Relaxed crystal structures

NaH2PO4 (Fdd2), relaxed in r2SCAN+rVV10:
{"group": "Fdd2", "cell": {"a": 9.814, "b": 9.95, "c": 6.287}, "sites": [["Na", "8a", 0, 0, 0.525], ["P", "8a", 0, 0, 0.0019], ["O", "16b", 0.1192, -0.0486, 0.1538], ["O", "16b", 0.0497, 0.1193, -0.125], ["H", "16b", 0.1976, 0.0203, 0.1463]]}

NaH4BO4 (I41/a), relaxed in r2SCAN+rVV10:
{"group": "I4_1/a", "origin": 1, "cell": {"a": 6.952, "c": 6.399}, "sites": [["Na", "4b", 0, 0, 0.5], ["B", "4a", 0, 0, 0], ["O", "16f", 0.1678, 0.0499, 0.131], ["H", "16f", 0.1355, 0.1672, 0.211]]}

NaH4BO4 (I41/a), relaxed in r2SCAN+rVV10:
{"group": "I4_1/a", "origin": 1, "cell": {"a": 5.031, "c": 12.061}, "sites": [["Na", "4b", 0, 0, 0.5], ["B", "4a", 0, 0, 0], ["O", "16f", 0.2233, 0.1026, 0.0671], ["H", "16f", 0.1786, 0.2692, 0.1031]]}

NaH2PO4 (Cc), relaxed in r2SCAN+rVV10:
{"group": "Cc", "cell": {"a": 6.269, "b": 9.908, "c": 5.841, "beta": 121.81}, "sites": [["Na", "4a", 0.5, 0.89, 0], ["P", "4a", 1.0032, 0.8802, 1.0078], ["O", "4a", 0.985, 0.8263, 0.2523], ["O", "4a", 0.7472, 0.9229, 0.7766], ["O", "4a", 0.1978, 0.9914, 0.1058], ["O", "4a", 0.0884, 0.753, 0.9124], ["H", "4a", 0.0738, 0.8945, 0.4078], ["H", "4a", 0.1545, 0.6778, 0.0564]]}

Na2(HSO4)2·H2O (P1), relaxed in r2SCAN+rVV10:
{"group": "P1", "cell": {"a": 6.409, "b": 5.165, "c": 6.987, "alpha": 80.69, "beta": 104.9, "gamma": 123.17}, "sites": [["Na", "1a", 0.052, 0.96, 0.207], ["Na", "1a", 0.4514, 0.5973, 0.7112], ["S", "1a", 0.5244, 0.9397, 0.2652], ["S", "1a", 0.9142, 0.4591, 0.8845], ["O", "1a", 0.4166, 0.0491, 0.0813], ["O", "1a", 0.6164, 0.7548, 0.2287], ["O", "1a", 0.7649, 0.2421, 0.3734], ["O", "1a", 0.3544, 0.8058, 0.404], ["O", "1a", 0.0125, 0.3796, 1.0831], ["O", "1a", 0.8493, 0.6887, 0.8886], ["O", "1a", 0.6543, 0.1546, 0.8031], ["O", "1a", 0.0764, 0.5385, 0.7462], ["O", "1a", 0.1545, 0.1145, 0.5512], ["H", "1a", 0.8892, 1.3364, 0.2852], ["H", "1a", 0.5444, 0.0941, 0.9043], ["H", "1a", 0.1364, -0.0759, 0.6166], ["H", "1a", 0.0094, 0.1155, 0.5675]]}
